Relaxed point defects in Cu2MgSiSe2S2 (C2)

Each is one defect in a periodic cell, named by the atoms that it adds and removes. Nearby atoms may have rearranged, and its site needn't be the most stable one. Unless it was free, the lattice is the bulk crystal's, which may come from another functional.

One S vacancy (Cu12Mg6S11Se12Si6, charge +2), loosely relaxed in r2SCAN:
47
Lattice="3.4048 -8.2937 4.9269 3.4048 8.2937 4.9269 -5.0302 0 9.8736" pbc="T T T"
S 0.471 -1.211 1.953
Cu 1.035 -2.787 3.447
Cu 1.363 2.325 4.046
Se -0.672 1.22 4.274
Mg 3.444 0.091 5.011
Se 1.555 -1.63 5.543
Se 1.482 4.042 5.629
Cu -0.143 -0.1 6.313
S -2.048 -1.336 6.835
S 3.899 1.576 6.91
Si 2.123 2.72 7.394
Si 2.138 8.214 7.406
Si 1.285 -2.292 7.646
S 0.478 -4.215 7.851
S 0.46 1.456 7.894
Cu -1.114 -2.71 8.446
Cu -1.342 2.722 8.427
Cu 4.529 0.057 8.479
Se 2.731 4.033 9.147
Se 2.763 -1.51 9.153
Se -3.059 1.176 9.156
Mg 0.765 5.55 9.818
Mg 0.867 -5.475 9.96
Mg 0.942 0.169 9.965
Se -0.954 -1.497 10.568
Se 4.843 1.242 10.595
Se -1.053 3.871 10.563
Cu 3.066 2.771 11.126
Cu 3.111 -2.716 11.231
Cu -2.729 0.006 11.246
S 1.365 -4.024 11.859
S 1.379 1.517 11.928
Si -0.341 -2.82 12.341
Si -0.315 8.164 12.344
Si -0.331 2.708 12.402
S -2.108 -3.933 12.84
S 3.815 -1.259 12.821
S -2.002 1.426 12.866
Cu 2.037 -0.004 13.482
Mg -1.928 -6.058 13.94
Se 0.259 -1.518 14.122
Se 0.362 4.094 14.095
Mg -1.59 5.59 14.847
Se 2.375 1.219 15.553
Cu 1.18 -2.52 16.029
Cu 0.673 2.86 16.152
S 1.316 -1.255 17.824

One S vacancy (Cu12Mg6S11Se12Si6, charge -2), relaxed in r2SCAN:
47
Lattice="3.4048 -8.2937 4.9269 3.4048 8.2937 4.9269 -5.0302 0 9.8736" pbc="T T T"
S 0.389 -1.342 1.807
Cu 1.436 3.209 3.158
Cu 1.148 -2.694 3.494
Se -0.507 1.383 4.046
Mg 3.167 5.486 4.709
Mg 3.408 -0.028 4.945
Se 1.357 -1.425 5.551
Se 1.386 3.884 5.605
Mg 3.613 -4.935 5.669
Cu -0.319 0.204 6.182
S -2.064 -1.152 6.908
S 3.856 1.48 6.87
Si 2.083 -3.109 7.089
Si 2.163 8.253 7.312
Si 2.125 2.654 7.397
S 0.221 -4.009 7.918
S 0.431 1.446 7.961
Cu -1.513 -2.684 8.513
Cu 4.522 -0.007 8.512
Cu -1.378 2.753 8.518
Se 2.794 -1.679 8.972
Se 2.842 3.963 9.136
Se -3.207 1.322 9.228
Mg 0.922 -5.42 9.796
Mg 0.977 -0.093 9.841
Mg 1.028 5.636 9.883
Se 5.019 1.324 10.506
Se -1.01 -1.562 10.647
Se -0.811 3.966 10.565
Cu 3.142 -2.688 11.161
Cu -2.802 -0.014 11.226
Cu 3.159 2.704 11.261
S 1.358 -4.038 11.829
S 1.393 1.362 11.847
Si -0.302 2.602 12.329
Si -0.397 -8.278 12.377
Si -0.385 -2.898 12.417
S 3.866 -1.263 12.821
S -2.007 1.413 12.853
S -2.054 -4.084 13.023
Cu 1.98 -0.106 13.534
Se 0.21 3.972 14.117
Se 0.286 -1.722 14.281
Se 2.412 1.297 15.49
Cu 0.646 2.82 16.259
Cu 0.565 -3.289 16.517
S 1.296 -1.253 17.649

One S vacancy (Cu12Mg6S11Se12Si6, charge -1, atomic moments summing to 0.6 μB), loosely relaxed in r2SCAN:
47
Lattice="3.4048 -8.2937 4.9269 3.4048 8.2937 4.9269 -5.0302 0 9.8736" pbc="T T T"
S 0.435 -1.301 1.915
Cu 1.191 3.167 3.109
Cu 1.153 -2.743 3.564
Se -0.498 1.369 4.092
Mg 3.381 0.026 4.919
Mg 3.327 5.562 4.865
Mg 3.623 -5.145 5.431
Se 1.452 -1.496 5.61
Se 1.439 3.958 5.572
Cu -0.268 0.115 6.205
S -2.052 -1.21 6.883
S 3.863 1.495 6.867
Si 2.277 -3.051 7.222
Si 2.165 8.268 7.339
Si 2.131 2.678 7.366
S 0.379 -4.032 7.904
S 0.427 1.474 7.914
Cu -1.388 -2.719 8.475
Cu 4.547 0.001 8.492
Cu -1.375 2.753 8.509
Se 2.814 -1.612 9.057
Se 2.789 3.973 9.145
Se -3.176 1.254 9.2
Mg 0.913 -5.447 9.831
Mg 0.923 -0.042 9.827
Mg 0.923 5.614 9.855
Se 5.015 1.317 10.505
Se -1.018 -1.573 10.635
Se -0.974 3.987 10.584
Cu 3.154 -2.699 11.199
Cu -2.767 -0.003 11.254
Cu 3.159 2.721 11.268
S 1.36 -4.034 11.835
S 1.349 1.405 11.828
Si -0.341 2.645 12.331
Si -0.381 -2.892 12.41
Si -0.401 8.232 12.357
S 3.85 -1.226 12.824
S -2.084 1.504 12.844
S -2.052 -4.099 12.993
Cu 1.964 -0.06 13.505
Se 0.274 3.989 14.098
Se 0.259 -1.679 14.261
Se 2.401 1.258 15.506
Cu 0.651 2.813 16.23
Cu 0.345 -3.244 16.403
S 1.287 -1.325 17.692

One Se vacancy (Cu12Mg6S12Se11Si6, charge +2), relaxed in r2SCAN:
47
Lattice="3.4048 -8.2937 4.9269 3.4048 8.2937 4.9269 -5.0302 0 9.8736" pbc="T T T"
S 0.451 -1.287 1.956
Cu 1.164 -2.789 3.498
Cu 1.536 3.142 3.483
Mg 3.391 0.068 4.942
Se 1.487 -1.542 5.59
Se 1.534 4.042 5.636
Cu -0.101 -0.24 6.748
S 3.82 -4.099 6.826
S 3.915 1.513 6.841
S -2.034 -1.3 6.891
Si 2.145 -2.874 7.357
Si 2.197 2.677 7.373
S 0.447 -4.097 7.825
S 0.427 1.562 7.88
Cu 4.591 0.025 8.41
Cu -1.378 2.871 8.425
Cu -1.292 -2.751 8.474
Se 2.788 -1.514 9.083
Se -3.07 1.255 9.129
Se 2.864 3.957 9.142
Mg 0.817 0.03 9.784
Mg 0.96 5.45 9.948
Mg 0.034 -4.829 10.096
Se -1.054 -1.564 10.608
Se 4.815 1.172 10.563
Se -1.022 3.967 10.577
Cu 3.373 -2.473 11.237
Cu -2.8 0.041 11.185
Cu 3.051 2.736 11.212
Si 5.231 -0.703 11.684
S 1.435 -3.857 11.827
S 1.31 1.41 11.766
Si -0.371 2.621 12.298
Si -0.338 8.199 12.347
Si -0.323 -2.763 12.439
S -2.119 1.468 12.84
S -2.018 -4.047 12.853
S 3.766 -1.214 13.085
Cu 1.901 0.039 13.438
Se 0.393 3.907 14.057
Se 0.269 -1.524 14.23
Mg -1.638 -5.573 14.765
Mg -1.464 5.507 14.774
Se 2.461 1.179 15.481
Cu 0.747 2.759 16.182
Cu 0.647 -2.837 16.287
S 1.365 -1.294 17.81

One Se vacancy (Cu12Mg6S12Se11Si6, charge -2), loosely relaxed in r2SCAN:
47
Lattice="3.4048 -8.2937 4.9269 3.4048 8.2937 4.9269 -5.0302 0 9.8736" pbc="T T T"
S 0.354 -1.1 2.071
Cu 1.139 -2.689 3.497
Cu 1.048 2.174 4.231
Mg 3.334 -5.492 4.934
Mg 3.057 0.121 4.886
Mg 3.448 5.769 5.028
Se 1.358 -1.61 5.694
Se 1.575 4.103 5.671
Cu 0.228 0.589 5.84
S 3.863 1.515 6.802
S -1.963 -1.21 6.856
S 3.822 -4.165 6.975
Si 2.105 -2.955 7.423
Si 2.173 2.741 7.41
Si 1.957 -8.111 7.572
S 0.484 1.535 7.97
S 0.507 -4.232 8.059
Cu -1.297 -2.793 8.426
Cu 4.537 -0.009 8.357
Cu -1.376 2.798 8.477
Se 2.782 -1.55 9.12
Se -3.147 1.227 9.143
Se 2.807 4.036 9.18
Mg 1.701 -6.156 9.565
Mg 0.892 5.669 9.827
Mg 0.924 0.066 9.907
Se 4.824 1.199 10.428
Se -1.011 4.053 10.543
Se -1.021 -1.524 10.555
Cu 3.067 -2.796 11.208
Cu -2.816 -0.002 11.229
Cu 3.156 2.762 11.25
S 1.292 -4.092 11.766
S 1.305 1.517 11.875
Si -0.363 -2.869 12.318
Si -0.413 2.744 12.333
Si -0.322 8.209 12.267
S -2.115 -4.039 12.828
S 3.722 -1.306 12.782
S -2.165 1.565 12.79
Cu 1.952 -0.047 13.485
Se 0.099 -1.502 14.125
Se 0.257 4.06 14.091
Se 2.601 1.282 15.432
Cu 0.727 2.737 16.112
Cu 0.523 -2.816 16.153
S 1.353 -1.278 17.717

One Se vacancy (Cu12Mg6S12Se11Si6, charge +1, atomic moments summing to 0.6 μB), relaxed in r2SCAN:
47
Lattice="3.4048 -8.2937 4.9269 3.4048 8.2937 4.9269 -5.0302 0 9.8736" pbc="T T T"
S 0.531 -1.252 2.006
Cu 1.15 -2.825 3.492
Cu 1.537 3.141 3.468
Mg 3.374 0.062 4.929
Se 1.47 -1.552 5.582
Se 1.507 3.988 5.64
S 3.823 -4.07 6.828
Cu -0.119 -0.261 6.767
S 3.906 1.486 6.843
S -2.059 -1.312 6.885
Si 2.136 -2.849 7.365
Si 2.189 2.649 7.372
S 0.443 -4.081 7.831
S 0.423 1.533 7.906
Cu -1.296 -2.739 8.487
Cu 4.596 0.06 8.477
Cu -1.368 2.859 8.451
Se 2.774 -1.511 9.092
Se -3.059 1.252 9.131
Se 2.833 3.952 9.132
Mg 0.851 0.04 9.827
Mg 0.943 5.508 9.864
Mg -0.011 -4.832 10.088
Se -1.024 -1.556 10.614
Se 4.876 1.228 10.594
Se -1.007 3.995 10.581
Cu 3.32 -2.543 11.24
Cu -2.77 0.053 11.189
Cu 3.085 2.74 11.204
Si 5.238 -0.859 11.446
S 1.402 -3.906 11.831
S 1.332 1.448 11.789
Si -0.351 2.656 12.309
Si -0.328 -2.783 12.439
Si -0.348 8.202 12.352
S -2.09 1.488 12.83
S -2.023 -4.057 12.861
S 3.817 -1.193 13.031
Cu 1.943 0.018 13.403
Se 0.362 3.953 14.083
Se 0.269 -1.514 14.211
Mg -1.631 -5.576 14.779
Mg -1.516 5.566 14.866
Se 2.437 1.169 15.479
Cu 0.73 2.753 16.183
Cu 0.651 -2.812 16.28
S 1.36 -1.287 17.824

One Se vacancy (Cu12Mg6S12Se11Si6, charge -1, atomic moments summing to 0.5 μB), loosely relaxed in r2SCAN:
47
Lattice="3.4048 -8.2937 4.9269 3.4048 8.2937 4.9269 -5.0302 0 9.8736" pbc="T T T"
S 0.495 -1.333 1.828
Si -1.041 0.088 2.496
Cu 1.182 -2.71 3.504
Cu -0.012 1.453 4.051
Mg 3.403 -5.424 4.939
Mg 3.367 0.066 4.897
Mg 3.25 5.544 4.858
Se 1.405 3.827 5.519
Se 1.398 -1.467 5.618
Cu -0.349 0.28 6.178
S 3.885 1.532 6.834
S 3.815 -4.024 6.914
S -2.005 -1.212 6.86
Si 2.123 -2.826 7.382
Si 2.146 2.708 7.365
S 0.501 -4.101 8.001
S 0.466 1.499 7.955
Cu -1.329 -2.777 8.428
Cu 4.558 0.05 8.425
Cu -1.35 2.797 8.492
Se 2.815 -1.5 9.135
Se 2.81 4.027 9.121
Se -3.116 1.253 9.157
Mg 0.902 5.636 9.821
Mg 0.951 0.085 9.915
Mg 1.308 -5.651 10.039
Se -0.96 -1.531 10.53
Se 4.921 1.26 10.5
Se -1.011 4.022 10.577
Cu 3.336 -2.689 11.243
Cu -2.724 -0.013 11.227
Cu 3.186 2.811 11.243
S 1.447 -3.944 11.856
S 1.346 1.54 11.856
Si -0.316 -2.808 12.317
Si -0.349 8.245 12.31
Si -0.424 2.684 12.356
S -2.032 -4.005 12.829
S 3.979 -1.164 12.828
S -2.162 1.501 12.839
Cu 2.115 0.028 13.42
Se 0.296 -1.481 14.088
Se 0.242 4.048 14.079
Se 2.505 1.306 15.473
Cu 0.576 -2.775 16.142
Cu 0.687 2.812 16.131
S 1.325 -1.239 17.702

One Cu vacancy (Cu11Mg6S12Se12Si6, charge -1), relaxed in r2SCAN:
47
Lattice="3.4048 -8.2937 4.9269 3.4048 8.2937 4.9269 -5.0302 0 9.8736" pbc="T T T"
S 0.459 -1.251 1.959
Cu 1.134 -2.76 3.516
Cu 1.187 2.744 3.546
Se -0.623 1.229 4.219
Se 1.514 -1.54 5.613
Se 1.508 3.986 5.622
Cu -0.244 0.005 6.295
S 3.87 -4.043 6.891
S -2.052 -1.284 6.871
S 3.856 1.476 6.864
Si 2.156 -2.839 7.387
Si 2.142 2.671 7.39
Si 2.157 8.177 7.382
S 0.431 -4.02 7.904
S 0.425 1.483 7.909
Cu -1.326 -2.688 8.542
Cu 4.551 0.009 8.481
Cu -1.432 2.732 8.504
Se 2.798 3.983 9.149
Se 2.773 -1.524 9.161
Se -3.083 1.12 9.214
Mg 0.89 5.584 9.845
Mg 0.881 -5.474 9.856
Mg 0.804 0.021 9.889
Se -1.102 -1.513 10.639
Se 4.91 1.232 10.559
Se -1 3.999 10.562
Cu 3.152 -2.769 11.23
Cu 3.16 2.773 11.242
S 1.347 -4.057 11.824
S 1.347 1.505 11.813
Si -0.383 -2.852 12.306
Si -0.349 8.229 12.343
Si -0.384 2.691 12.354
S 3.812 -1.271 12.828
S -2.062 1.488 12.782
S -2.072 -4.078 12.877
Cu 2.006 0.014 13.405
Se 0.273 -1.551 14.09
Se 0.303 4.023 14.093
Mg -1.632 0.08 14.728
Mg -1.538 -5.539 14.807
Mg -1.605 5.619 14.827
Se 2.386 1.224 15.489
Cu 0.646 -2.762 16.168
Cu 0.632 2.778 16.171
S 1.325 -1.274 17.759

One Mg vacancy (Cu12Mg5S12Se12Si6, charge -2), loosely relaxed in r2SCAN:
47
Lattice="3.4048 -8.2937 4.9269 3.4048 8.2937 4.9269 -5.0302 0 9.8736" pbc="T T T"
S 0.454 -1.281 1.971
Cu 1.209 -2.759 3.541
Cu 1.118 2.806 3.516
Se -0.615 1.218 4.237
Mg 3.404 5.61 4.926
Se 1.507 3.985 5.63
Se 1.509 -1.532 5.65
Cu -0.248 0.002 6.313
S 3.831 -4.065 6.831
S -2.057 -1.288 6.88
S 3.874 1.49 6.891
Si 2.216 -2.875 7.397
Si -3.751 -0.055 7.447
Si 2.16 2.688 7.408
S 0.444 -4.028 7.917
S 0.423 1.506 7.91
Cu -1.365 -2.75 8.496
Cu -1.452 2.71 8.475
Cu 4.588 0.052 8.557
Se -3.26 1.285 9.149
Se 2.803 -1.506 9.164
Se 2.811 3.99 9.17
Mg 0.888 -5.478 9.862
Mg 0.891 0.065 9.862
Mg 0.889 5.563 9.863
Se -1.023 -1.505 10.557
Se 5.038 1.287 10.572
Se -1.033 3.988 10.551
Cu 3.148 -2.752 11.227
Cu -2.806 0.052 11.165
Cu 3.237 2.716 11.245
S 1.336 -4.026 11.807
S 1.358 1.509 11.812
Si -0.438 -2.875 12.327
Si 5.528 -0.057 12.277
Si -0.381 2.689 12.317
S 3.837 -1.291 12.845
S -2.093 1.489 12.833
S -2.051 -4.067 12.89
Cu 2.03 0.004 13.406
Se 0.271 -1.531 14.071
Se 0.271 3.987 14.093
Mg -1.625 0.051 14.798
Se 2.393 1.215 15.484
Cu 0.576 -2.762 16.184
Cu 0.668 2.801 16.206
S 1.327 -1.283 17.752

One Mg vacancy (Cu12Mg5S12Se12Si6, charge -1, atomic moments summing to 0.9 μB), relaxed in r2SCAN:
47
Lattice="3.4048 -8.2937 4.9269 3.4048 8.2937 4.9269 -5.0302 0 9.8736" pbc="T T T"
S 0.458 -1.277 1.966
Cu 1.214 -2.772 3.528
Cu 1.124 2.798 3.499
Se -0.612 1.225 4.234
Mg 3.405 0.07 4.926
Se 1.51 -1.53 5.637
Se 1.499 3.984 5.624
Cu -0.245 -0.004 6.305
S 3.826 -4.083 6.813
S -2.055 -1.277 6.893
S 3.866 1.489 6.907
Si 2.219 -2.871 7.382
Si 2.147 2.693 7.404
Si -3.756 -0.045 7.451
S 0.454 -4.034 7.905
S 0.412 1.501 7.91
Cu -1.352 -2.762 8.485
Cu -1.453 2.716 8.493
Cu 4.582 0.036 8.58
Se 2.8 -1.519 9.165
Se -3.274 1.304 9.167
Se 2.806 4 9.164
Mg 0.888 -5.474 9.863
Mg 0.89 0.059 9.859
Mg 0.889 5.592 9.862
Se -1.021 -1.519 10.555
Se 5.052 1.305 10.557
Se -1.027 3.998 10.558
Cu -2.798 0.036 11.146
Cu 3.136 -2.764 11.236
Cu 3.232 2.719 11.229
S 1.326 -4.032 11.818
S 1.37 1.499 11.811
Si -0.44 -2.869 12.342
Si 5.533 -0.044 12.273
Si -0.366 2.693 12.318
S 3.837 -1.278 12.83
S -2.083 1.488 12.817
S -2.046 -4.082 12.909
Cu 2.027 -0.002 13.417
Se 0.269 -1.528 14.086
Se 0.282 3.985 14.097
Mg -1.625 5.601 14.798
Se 2.39 1.222 15.49
Cu 0.567 -2.775 16.196
Cu 0.661 2.797 16.221
S 1.324 -1.279 17.757

One Si vacancy (Cu12Mg6S12Se12Si5, charge -4), loosely relaxed in r2SCAN:
47
Lattice="3.4048 -8.2937 4.9269 3.4048 8.2937 4.9269 -5.0302 0 9.8736" pbc="T T T"
S 0.352 -1.318 1.758
Cu 1.233 2.735 3.449
Cu 1.162 -2.549 3.473
Se -0.614 1.277 4.191
Mg 2.913 5.603 4.718
Mg 3.204 -0.096 4.909
Mg 3.401 -5.285 5.098
Se 1.429 -1.623 5.606
Se 1.321 3.865 5.693
Cu -0.176 -0.008 6.211
S 3.848 1.406 6.821
S 4.077 -4.015 6.91
S -2.04 -1.15 7.037
Si 2.145 2.595 7.393
Si 2.148 8.234 7.39
S 0.225 -4.022 7.881
S 0.443 1.404 7.963
Cu -1.548 -2.865 8.519
Cu -1.327 2.776 8.523
Cu 4.47 0.001 8.576
Se 2.965 3.872 9.088
Se 2.856 -1.612 9.18
Se -3.184 1.337 9.197
Mg 0.896 -5.289 9.693
Mg 1.079 -0.094 9.879
Mg 1.372 5.609 10.064
Se -0.728 4.035 10.534
Se -1.006 -1.552 10.558
Se 4.911 1.282 10.593
Cu -2.799 -0.048 11.183
Cu 3.137 -2.552 11.304
Cu 3.061 2.742 11.329
S 1.363 -4.025 11.839
S 1.315 1.404 11.86
Si -0.37 -8.257 12.329
Si -0.369 -2.847 12.33
Si -0.367 2.65 12.33
S -2.096 -4.029 12.821
S -2.045 1.402 12.799
S 3.944 -1.318 13.02
Cu 2.066 -0.049 13.475
Se 0.266 -1.549 14.1
Se -0.013 4.038 14.124
Se 2.446 1.337 15.46
Cu 0.821 -2.861 16.141
Cu 0.591 2.776 16.132
S 1.301 -1.147 17.626

One Si vacancy (Cu12Mg6S12Se12Si5, charge -3, atomic moments summing to 0.8 μB), loosely relaxed in r2SCAN:
47
Lattice="3.4048 -8.2937 4.9269 3.4048 8.2937 4.9269 -5.0302 0 9.8736" pbc="T T T"
S 0.372 -1.32 1.784
Cu 1.214 2.758 3.445
Cu 1.148 -2.574 3.508
Se -0.596 1.25 4.194
Mg 2.974 5.609 4.745
Mg 3.226 -0.102 4.904
Mg 3.378 -5.294 5.078
Se 1.422 -1.621 5.619
Se 1.344 3.874 5.683
Cu -0.184 -0.014 6.23
S 3.847 1.408 6.818
S 4.051 -4.006 6.904
S -2.052 -1.155 7.021
Si 2.144 2.596 7.392
Si 2.148 8.21 7.391
S 0.251 -4.009 7.882
S 0.444 1.406 7.967
Cu -1.526 -2.866 8.502
Cu -1.328 2.772 8.524
Cu 4.471 -0.007 8.561
Se 2.941 3.878 9.099
Se 2.86 -1.615 9.164
Se -3.186 1.341 9.198
Mg 0.924 -5.294 9.711
Mg 1.064 -0.097 9.887
Mg 1.309 5.61 10.036
Se -0.766 4.037 10.539
Se -1.006 -1.551 10.56
Se 4.897 1.255 10.594
Cu -2.792 -0.04 11.187
Cu 3.148 -2.574 11.271
Cu 3.079 2.767 11.332
S 1.367 -4.024 11.84
S 1.326 1.424 11.858
Si -0.371 -8.245 12.33
Si -0.368 -2.85 12.33
Si -0.368 2.658 12.33
S -2.099 -4.028 12.821
S -2.058 1.419 12.802
S 3.924 -1.321 12.996
Cu 2.062 -0.038 13.47
Se 0.27 -1.546 14.097
Se 0.024 4.038 14.12
Se 2.452 1.341 15.458
Cu 0.594 2.77 16.134
Cu 0.793 -2.855 16.154
S 1.308 -1.149 17.639

One interstitial S atom (Cu12Mg6S13Se12Si6, charge -2), loosely relaxed in r2SCAN:
49
Lattice="3.4048 -8.2937 4.9269 3.4048 8.2937 4.9269 -5.0302 0 9.8736" pbc="T T T"
Si -1.048 -0.014 2.397
S 0.928 0.917 2.523
Cu 1.212 -2.814 3.487
Cu 0.286 2.796 3.611
Mg 3.674 -5.793 5.404
Se 1.487 -1.343 5.467
Se 1.37 3.817 5.509
Cu -0.357 0.129 6.183
S 3.569 6.451 6.646
S -2.085 -1.282 6.816
S 3.84 -3.871 6.943
S 3.854 1.551 6.878
Si 2.131 -2.633 7.277
Si 2.095 2.681 7.352
S 0.424 -3.822 7.734
S 0.413 1.462 7.896
Cu 4.525 -0.012 8.394
Cu -1.196 -2.448 8.549
Cu -1.356 2.809 8.467
Se 2.748 -1.462 9.141
Se -3.008 1.106 9.084
Se 2.766 3.992 9.099
Se 1.978 -6.932 9.333
Mg 0.911 5.66 9.719
Mg 0.243 -5.204 9.819
Mg 0.911 0.147 9.909
Se 4.921 1.2 10.434
Se -0.846 4.008 10.569
Se -0.961 -1.436 10.726
Cu -3.136 -0.544 10.963
Cu 3.189 -2.813 11.216
Cu 3.367 2.866 11.152
S 1.304 -4.054 11.769
S 1.66 1.53 11.796
Si -0.4 8.179 12.286
Si -0.352 -2.87 12.438
Si 0.041 2.787 12.361
S 3.889 -1.272 12.709
S -1.586 1.794 13.014
S -1.961 -4.116 13.08
Cu 2.152 -0.02 13.407
Se 0.367 -1.546 14.138
Se 0.662 4.118 14.141
Mg -1.673 5.194 14.522
Mg -1.505 0.155 14.732
Se 2.09 1.148 15.556
Cu 0.744 -2.824 16.181
Cu 0.608 2.941 16.318
S 1.318 -1.328 17.788

One interstitial S atom (Cu12Mg6S13Se12Si6, charge -1, atomic moments summing to 0.8 μB), loosely relaxed in r2SCAN:
49
Lattice="3.4048 -8.2937 4.9269 3.4048 8.2937 4.9269 -5.0302 0 9.8736" pbc="T T T"
Si -1.118 -0.018 2.356
S 0.801 0.997 2.387
Cu 1.196 -2.817 3.515
Cu 0.406 2.763 3.698
Se -1.298 1.31 4.439
Mg 3.544 -5.713 5.232
Se 1.506 -1.382 5.487
Se 1.387 3.885 5.556
Cu -0.313 0.066 6.23
S 3.628 6.509 6.674
S -2.06 -1.298 6.85
S 3.848 -3.905 6.919
S 3.863 1.553 6.859
Si 2.141 -2.674 7.29
Si 2.108 2.672 7.368
S 0.434 -3.872 7.753
S 0.418 1.468 7.898
Cu 4.52 -0.017 8.357
Cu -1.327 2.826 8.498
Cu -1.215 -2.531 8.561
Se 2.754 -1.473 9.126
Se -3.015 1.154 9.086
Se 2.767 4.002 9.101
Mg 0.385 -5.202 9.847
Mg 0.913 5.652 9.752
Mg 0.913 0.136 9.902
Se 4.833 1.187 10.414
Se -0.86 4.011 10.588
Se -0.961 -1.469 10.708
Cu -3.106 -0.46 10.966
Cu 3.159 -2.758 11.203
Cu 3.298 2.861 11.154
S 1.329 -4.031 11.806
S 1.604 1.522 11.804
Si -0.364 8.19 12.285
Si -0.029 2.759 12.37
Si -0.346 -2.862 12.453
S 3.886 -1.264 12.735
S -1.981 -4.109 13.046
S -1.654 1.7 12.964
Cu 2.132 -0.008 13.408
Se 0.583 4.091 14.14
Se 0.373 -1.544 14.154
Mg -1.673 5.264 14.524
Mg -1.497 0.133 14.748
Se 2.193 1.184 15.534
Cu 0.735 -2.816 16.199
Cu 0.634 2.899 16.292
S 1.331 -1.29 17.77

One interstitial Se atom (Cu12Mg6S12Se13Si6, charge -2), loosely relaxed in r2SCAN:
49
Lattice="3.4048 -8.2937 4.9269 3.4048 8.2937 4.9269 -5.0302 0 9.8736" pbc="T T T"
Si -1.067 0.008 2.272
S 0.492 -1.72 2.518
Cu 1.065 2.868 3.703
Cu 1.356 -3.279 3.902
Se -0.627 1.256 4.212
Mg 3.421 -0.023 4.95
Mg 2.858 -5.432 5.181
Se 1.695 4.197 5.594
Se 1.546 -1.627 5.675
Cu -0.254 -0.089 6.185
S -2.037 -1.51 6.608
S 3.964 1.516 6.808
S 3.815 -3.993 6.979
Si 2.274 2.747 7.277
Si 2.126 -2.8 7.519
S 0.544 1.564 7.659
S 0.387 -3.985 8.014
Cu -1.13 3.045 8.28
Cu -1.441 -2.694 8.452
Cu 4.631 0.134 8.5
Se -2.433 1.081 8.621
Se 2.714 -1.365 9.162
Se 2.699 3.879 9.212
Mg 0.744 5.458 9.598
Mg 0.623 0.172 9.708
Mg 0.91 -5.512 9.877
Se -1.159 3.945 10.548
Se -1.139 -1.534 10.631
Se -4.491 0.655 10.575
Se 4.288 1.281 10.65
Cu 3.275 -2.632 11.157
Cu 2.802 2.924 11.459
S 1.426 -3.894 11.666
S 1.106 1.464 11.807
Cu -2.791 -0.321 11.919
Si -0.186 8.169 12.105
Si -0.345 -2.867 12.321
Si -0.514 2.705 12.386
S 3.917 -1.205 12.768
S -1.884 -4.274 12.868
S -2.159 1.536 13.048
Cu 2.047 -0.028 13.262
Se 0.311 -1.559 14.073
Se 0.216 4.077 14.083
Mg -1.388 6.039 14.957
Se 2.398 1.19 15.33
Cu 0.713 2.788 16.057
Cu 0.584 -2.712 16.209
S 1.401 -1.201 17.697

One interstitial Se atom (Cu12Mg6S12Se13Si6, charge -1, atomic moments summing to 0.7 μB), relaxed in r2SCAN:
49
Lattice="3.4048 -8.2937 4.9269 3.4048 8.2937 4.9269 -5.0302 0 9.8736" pbc="T T T"
S 0.495 -1.652 2.337
Si -1.068 -0.008 2.284
Cu 1.075 2.849 3.66
Cu 1.285 -3.153 3.824
Se -0.604 1.236 4.195
Mg 2.769 -5.24 5.182
Se 1.62 4.132 5.608
Se 1.54 -1.59 5.654
Cu -0.256 -0.06 6.213
S -2.017 -1.486 6.642
S 3.948 1.506 6.821
S 3.827 -3.953 6.99
Si 2.242 2.714 7.294
Si 2.133 -2.768 7.505
S 0.512 1.538 7.716
S 0.415 -3.985 7.996
Cu -1.206 2.968 8.342
Cu -1.411 -2.706 8.457
Cu 4.589 0.094 8.483
Se -2.445 0.986 8.784
Se 2.723 -1.384 9.185
Se 2.72 3.885 9.201
Mg 0.766 5.471 9.632
Mg 0.668 0.139 9.751
Mg 0.927 -5.515 9.855
Se -4.534 0.878 10.47
Se -1.101 -1.557 10.62
Se 4.335 1.265 10.637
Se -1.132 3.952 10.561
Cu 3.24 -2.653 11.198
Cu 2.843 2.915 11.44
S 1.418 -3.949 11.704
Cu -2.786 -0.234 11.762
S 1.159 1.452 11.82
Si -0.201 8.129 12.159
Si -0.335 -2.875 12.331
Si -0.477 2.69 12.372
S -1.94 -4.213 12.842
S 3.932 -1.21 12.782
S -2.144 1.531 13.011
Cu 2.081 -0.017 13.317
Se 0.325 -1.557 14.077
Se 0.264 4.035 14.075
Mg -1.586 -0.005 14.821
Mg -1.468 5.808 14.878
Se 2.426 1.188 15.402
Cu 0.703 2.766 16.077
Cu 0.608 -2.705 16.209
S 1.393 -1.217 17.738

One interstitial Mg atom (Cu12Mg7S12Se12Si6, charge +2), loosely relaxed in r2SCAN:
49
Lattice="3.4048 -8.2937 4.9269 3.4048 8.2937 4.9269 -5.0302 0 9.8736" pbc="T T T"
S 0.494 -1.298 1.964
Cu 1.159 2.774 3.486
Cu 1.217 -2.748 3.565
Se -0.572 1.212 4.21
Mg 2.556 -5.503 4.86
Mg 3.398 0.035 4.941
Mg 3.393 5.559 4.958
Se 1.492 -1.546 5.638
Se 1.499 3.945 5.616
Cu -0.233 0.051 6.299
S 3.821 -4.168 6.72
S 3.927 1.484 6.862
S -2.021 -1.183 6.981
Si 2.145 -2.882 7.363
Si 2.202 2.665 7.372
Si 2.147 8.094 7.479
S 0.443 -4.07 7.909
S 0.517 1.442 7.923
Cu 4.535 -0.022 8.41
Cu -1.359 -2.784 8.46
Cu -1.279 2.652 8.501
Se 2.881 -1.667 9.133
Se -3.353 1.342 9.236
Se 2.933 3.921 9.165
Mg 0.93 -5.512 9.858
Mg 1.092 0.05 9.874
Mg 1.097 5.568 10.014
Se -0.989 -1.413 10.444
Se 4.625 0.932 10.65
Se -0.891 3.973 10.597
Cu -2.787 0.05 11.221
Cu 3.2 -2.795 11.295
Cu 3.138 2.756 11.29
S 1.351 -4.027 11.842
S 1.367 1.44 11.899
Si -0.332 -2.68 12.159
Si -0.373 8.264 12.331
Si -0.345 2.616 12.412
S -1.993 -3.964 12.78
S -2.081 1.463 12.855
S 3.881 -1.426 12.975
Cu 2.128 -0.053 13.463
Se 0.303 -1.566 14.081
Se 0.292 4.007 14.105
Mg 0.114 -4.304 14.32
Se 2.4 1.243 15.492
Cu 0.682 2.801 16.181
Cu 0.744 -2.809 16.338
S 1.348 -1.253 17.818
